Relaxed structures from a DFT study of AlMe3 adsorbed on Si0.5Ge0.5(100)-(2×1), with one H on each dimer atom

They can include metastable forms and reference structures, such as a clean host or a free molecule. Learned potentials proposed many of the starting structures, and made any amorphous part.

A slab (AlC3Ge28H33Si28), relaxed in r2SCAN+rVV10 with the first 32 atoms held:
93
Lattice="11.0667 0 0 0 11.0667 0 0 0 32" pbc="T T F"
H 3.598 0.842 5.015
H 9.121 0.841 5.006
H 4.704 1.916 5.021
H 10.257 1.954 5.036
H 0.807 3.582 5.037
H 6.372 3.599 5.017
H 1.93 4.685 5.029
H 7.483 4.721 5.046
H 9.133 6.326 5.044
H 3.584 6.371 5
H 4.724 7.489 5.036
H 10.237 7.505 5.044
H 0.831 9.102 5.049
H 6.342 9.119 5.042
H 1.928 10.234 5.017
H 7.467 10.225 5.018
Ge 2.767 0 5.959
Ge 8.3 0 5.959
Si 0 2.767 5.959
Ge 5.533 2.767 5.959
Ge 2.767 5.533 5.959
Si 8.3 5.533 5.959
Si 0 8.3 5.959
Si 5.533 8.3 5.959
Si 1.383 1.383 7.343
Ge 6.917 1.383 7.343
Si 4.15 4.15 7.343
Ge 9.683 4.15 7.343
Si 1.383 6.917 7.343
Si 6.917 6.917 7.343
Ge 4.15 9.683 7.343
Ge 9.683 9.683 7.343
Si 2.725 2.806 8.674
Si 0.051 5.513 8.702
Ge 5.533 5.535 8.722
Ge 2.754 8.278 8.742
Si 8.258 8.302 8.688
Si 5.549 11.045 8.714
Ge 11.065 0.045 8.761
Ge 8.332 2.742 8.786
Ge 4.119 1.383 9.983
Ge 9.665 6.898 9.986
Si 1.371 4.131 10.133
Si 6.933 4.165 10.059
Si 1.397 9.701 10.058
Si 9.714 1.399 10.228
Ge 4.162 6.921 10.224
Ge 6.903 9.662 10.168
Ge 5.534 2.775 11.36
Si 8.278 5.546 11.358
Ge 11.052 8.323 11.363
Si 2.77 11.058 11.358
Si 0.038 2.77 11.573
Ge 2.737 5.488 11.62
Si 5.54 8.3 11.649
Ge 8.334 11.057 11.628
Si 1.46 1.3 12.815
Ge 9.635 4.238 12.844
Si 4.097 9.786 12.844
Ge 6.826 1.434 12.923
Si 6.992 6.834 12.856
Ge 1.274 6.967 12.931
Si 9.768 9.606 12.904
Ge 4.234 4.073 12.951
Si 4.992 0.474 14.119
Ge 3.252 2.186 14.15
Ge 7.788 3.31 14.147
Si 6.082 5.058 14.115
Si 10.509 6.049 14.142
Ge 8.796 7.787 14.129
Ge 2.23 8.904 14.062
Si 0.481 10.619 14.054
H 3.004 5.613 15.291
H 5.536 8.136 15.41
H 5.349 0.077 15.509
H 5.76 5.436 15.516
H 10.835 5.646 15.538
H 0.167 11.001 15.462
H 2.82 2.525 15.582
H 8.199 2.964 15.587
H 8.384 8.166 15.556
H 2.561 8.653 15.573
C 2.932 5.766 16.375
C 5.338 8.15 16.488
H 1.901 5.548 16.665
H 3.563 4.995 16.83
H 5.551 9.162 16.844
H 6.085 7.488 16.94
Al 3.515 7.56 16.936
H 1.446 8.334 18.284
C 2.527 8.479 18.359
H 2.718 9.556 18.382
H 2.827 8.087 19.338

A slab (AlC3Ge28H33Si28), relaxed in r2SCAN+rVV10 with the first 32 atoms held:
93
Lattice="11.0667 0 0 0 11.0667 0 0 0 32" pbc="T T F"
H 3.598 0.842 5.015
H 9.121 0.841 5.006
H 4.704 1.916 5.021
H 10.257 1.954 5.036
H 0.807 3.582 5.037
H 6.372 3.599 5.017
H 1.93 4.685 5.029
H 7.483 4.721 5.046
H 9.133 6.326 5.044
H 3.584 6.371 5
H 4.724 7.489 5.036
H 10.237 7.505 5.044
H 0.831 9.102 5.049
H 6.342 9.119 5.042
H 1.928 10.234 5.017
H 7.467 10.225 5.018
Ge 2.767 0 5.959
Ge 8.3 0 5.959
Si 0 2.767 5.959
Ge 5.533 2.767 5.959
Ge 2.767 5.533 5.959
Si 8.3 5.533 5.959
Si 0 8.3 5.959
Si 5.533 8.3 5.959
Si 1.383 1.383 7.343
Ge 6.917 1.383 7.343
Si 4.15 4.15 7.343
Ge 9.683 4.15 7.343
Si 1.383 6.917 7.343
Si 6.917 6.917 7.343
Ge 4.15 9.683 7.343
Ge 9.683 9.683 7.343
Si 2.725 2.805 8.674
Si 0.05 5.513 8.704
Ge 5.534 5.535 8.719
Ge 2.753 8.279 8.741
Si 8.258 8.303 8.69
Si 5.55 11.046 8.716
Ge 11.063 0.044 8.759
Ge 8.332 2.74 8.786
Ge 4.118 1.382 9.985
Ge 9.663 6.901 9.989
Si 1.368 4.127 10.133
Si 6.933 4.163 10.057
Si 1.396 9.703 10.056
Si 9.711 1.394 10.227
Ge 4.167 6.924 10.219
Ge 6.907 9.665 10.174
Ge 5.537 2.774 11.361
Si 8.279 5.541 11.358
Ge 11.052 8.327 11.364
Si 2.77 11.054 11.357
Si 0.035 2.757 11.571
Ge 2.736 5.494 11.605
Si 5.535 8.311 11.649
Ge 8.334 11.062 11.643
Si 1.456 1.286 12.814
Ge 9.63 4.221 12.842
Si 6.974 6.827 12.85
Ge 6.821 1.441 12.939
Ge 4.228 4.08 12.936
Ge 1.302 6.989 12.916
Si 9.791 9.625 12.92
Si 4.08 9.78 12.85
Si 4.977 0.477 14.114
Ge 3.246 2.192 14.132
Si 6.066 5.061 14.12
Si 10.557 6.018 14.113
Ge 8.837 7.745 14.06
Ge 2.268 8.872 14.132
Si 0.524 10.593 14.081
Ge 7.782 3.317 14.165
H 8.048 11.02 15.328
H 5.514 8.478 15.426
H 5.305 0.097 15.513
H 5.718 5.458 15.513
H 10.866 5.651 15.525
H 0.193 11.011 15.472
H 2.817 2.539 15.566
H 8.198 2.982 15.604
H 8.486 8.021 15.558
H 2.652 8.521 15.575
C 8.114 10.863 16.411
C 5.711 8.466 16.505
H 9.145 0.01 16.707
H 7.483 0.567 16.866
H 5.506 7.453 16.86
H 4.96 9.123 16.955
Al 7.532 9.063 16.953
H 8.366 7.035 18.328
C 8.532 8.115 18.349
H 9.61 8.288 18.289
H 8.215 8.46 19.341

A slab (AlC3Ge28H33Si28), relaxed in r2SCAN+rVV10 with the first 32 atoms held:
93
Lattice="11.0667 0 0 0 11.0667 0 0 0 32" pbc="T T F"
H 3.598 0.842 5.015
H 9.121 0.841 5.006
H 4.704 1.916 5.021
H 10.257 1.954 5.036
H 0.807 3.582 5.037
H 6.372 3.599 5.017
H 1.93 4.685 5.029
H 7.483 4.721 5.046
H 9.133 6.326 5.044
H 3.584 6.371 5
H 4.724 7.489 5.036
H 10.237 7.505 5.044
H 0.831 9.102 5.049
H 6.342 9.119 5.042
H 1.928 10.234 5.017
H 7.467 10.225 5.018
Ge 2.767 0 5.959
Ge 8.3 0 5.959
Si 0 2.767 5.959
Ge 5.533 2.767 5.959
Ge 2.767 5.533 5.959
Si 8.3 5.533 5.959
Si 0 8.3 5.959
Si 5.533 8.3 5.959
Si 1.383 1.383 7.343
Ge 6.917 1.383 7.343
Si 4.15 4.15 7.343
Ge 9.683 4.15 7.343
Si 1.383 6.917 7.343
Si 6.917 6.917 7.343
Ge 4.15 9.683 7.343
Ge 9.683 9.683 7.343
Si 2.733 2.783 8.676
Si 0.043 5.532 8.7
Ge 5.528 5.539 8.717
Ge 2.758 8.274 8.746
Si 8.279 8.295 8.689
Si 5.532 11.052 8.717
Ge 11.062 0.047 8.76
Ge 8.33 2.742 8.784
Ge 4.088 1.348 10.041
Si 6.93 4.17 10.049
Ge 9.698 6.932 10.036
Si 1.371 4.131 10.081
Si 1.396 9.703 10.055
Ge 6.905 9.66 10.123
Si 9.71 1.399 10.224
Ge 4.165 6.917 10.232
Si 8.277 5.554 11.349
Ge 5.531 2.777 11.354
Ge 0.043 8.367 11.443
Si 2.722 11.001 11.441
Si 0.042 2.802 11.526
Ge 2.707 5.465 11.581
Si 5.564 8.325 11.616
Ge 8.31 11.043 11.596
Si 1.414 1.345 12.813
Ge 9.628 4.239 12.822
Si 6.991 6.846 12.839
Ge 6.825 1.436 12.909
Ge 4.221 4.082 12.931
Si 9.745 9.64 12.923
Si 4.102 9.714 12.876
Ge 1.34 6.958 12.951
Si 4.998 0.452 14.095
Ge 3.257 2.182 14.135
Ge 7.775 3.324 14.132
Si 6.066 5.075 14.098
Si 10.535 6.033 14.114
Ge 8.808 7.775 14.125
Si 10.916 0.202 14.154
Ge 2.95 8.178 14.33
H 4.044 7.08 14.444
H 9.872 1.202 14.529
H 5.381 0.082 15.489
H 5.742 5.462 15.503
H 10.838 5.59 15.506
H 2.847 2.522 15.581
H 8.186 2.987 15.577
H 8.385 8.126 15.563
H 1.715 10.567 15.567
C 0.651 10.722 15.787
H 0.163 9.821 16.172
H 0.586 0.439 16.542
Al 2.293 8.759 16.659
H 0.028 7.511 16.919
H 3.742 10.833 17.201
C 0.931 7.652 17.518
H 1.323 6.649 17.718
C 3.473 9.905 17.71
H 4.412 9.391 17.936
H 0.633 8.08 18.48
H 3.01 10.169 18.666

A slab (AlC3Ge28H33Si28), relaxed in r2SCAN+rVV10 with the first 32 atoms held:
93
Lattice="11.0667 0 0 0 11.0667 0 0 0 32" pbc="T T F"
H 3.598 0.842 5.015
H 9.121 0.841 5.006
H 4.704 1.916 5.021
H 10.257 1.954 5.036
H 0.807 3.582 5.037
H 6.372 3.599 5.017
H 1.93 4.685 5.029
H 7.483 4.721 5.046
H 9.133 6.326 5.044
H 3.584 6.371 5
H 4.724 7.489 5.036
H 10.237 7.505 5.044
H 0.831 9.102 5.049
H 6.342 9.119 5.042
H 1.928 10.234 5.017
H 7.467 10.225 5.018
Ge 2.767 0 5.959
Ge 8.3 0 5.959
Si 0 2.767 5.959
Ge 5.533 2.767 5.959
Ge 2.767 5.533 5.959
Si 8.3 5.533 5.959
Si 0 8.3 5.959
Si 5.533 8.3 5.959
Si 1.383 1.383 7.343
Ge 6.917 1.383 7.343
Si 4.15 4.15 7.343
Ge 9.683 4.15 7.343
Si 1.383 6.917 7.343
Si 6.917 6.917 7.343
Ge 4.15 9.683 7.343
Ge 9.683 9.683 7.343
Si 2.724 2.807 8.676
Si 0.054 5.508 8.699
Ge 5.54 5.518 8.721
Ge 2.745 8.304 8.745
Si 8.259 8.302 8.684
Si 5.552 11.044 8.715
Ge 0.013 0.04 8.761
Ge 8.308 2.748 8.788
Ge 4.119 1.379 9.986
Ge 9.665 6.895 9.974
Si 1.37 4.128 10.135
Si 6.897 4.135 10.106
Si 1.421 9.738 10.106
Si 9.709 1.398 10.186
Ge 4.164 6.925 10.175
Ge 6.91 9.664 10.168
Si 8.28 5.534 11.345
Ge 11.061 8.318 11.348
Si 2.803 0.048 11.436
Ge 5.481 2.733 11.443
Si 0.015 2.741 11.54
Ge 2.763 5.509 11.575
Si 5.542 8.274 11.61
Ge 8.373 11.054 11.605
Ge 9.638 4.222 12.821
Si 6.994 6.822 12.834
Si 4.109 9.727 12.839
Si 1.433 1.355 12.859
Ge 6.883 1.411 12.936
Ge 1.305 6.974 12.892
Si 9.792 9.597 12.896
Ge 4.16 4.086 12.984
Si 6.051 5.071 14.102
Si 10.553 6.023 14.095
Ge 8.834 7.745 14.088
Ge 2.258 8.861 14.112
Si 0.507 10.597 14.057
Si 5.444 0.007 14.216
Ge 7.791 3.331 14.152
Ge 2.56 2.85 14.38
H 1.475 3.933 14.605
H 4.428 0.993 14.784
H 6.939 9.503 15.417
H 5.75 5.508 15.498
H 10.864 5.653 15.506
H 8.461 8.068 15.544
H 0.134 10.967 15.455
H 8.223 3 15.591
H 2.646 8.491 15.554
C 6.193 10.24 15.713
Al 3.678 1.756 16.311
H 5.418 9.726 16.287
H 6.68 10.976 16.356
H 5.878 3.143 16.483
H 2.27 10.649 16.662
C 5.155 2.705 17.171
C 2.795 0.308 17.283
H 4.763 3.531 17.775
H 5.701 2.046 17.853
H 3.51 10.83 17.907
H 2.048 0.736 17.961
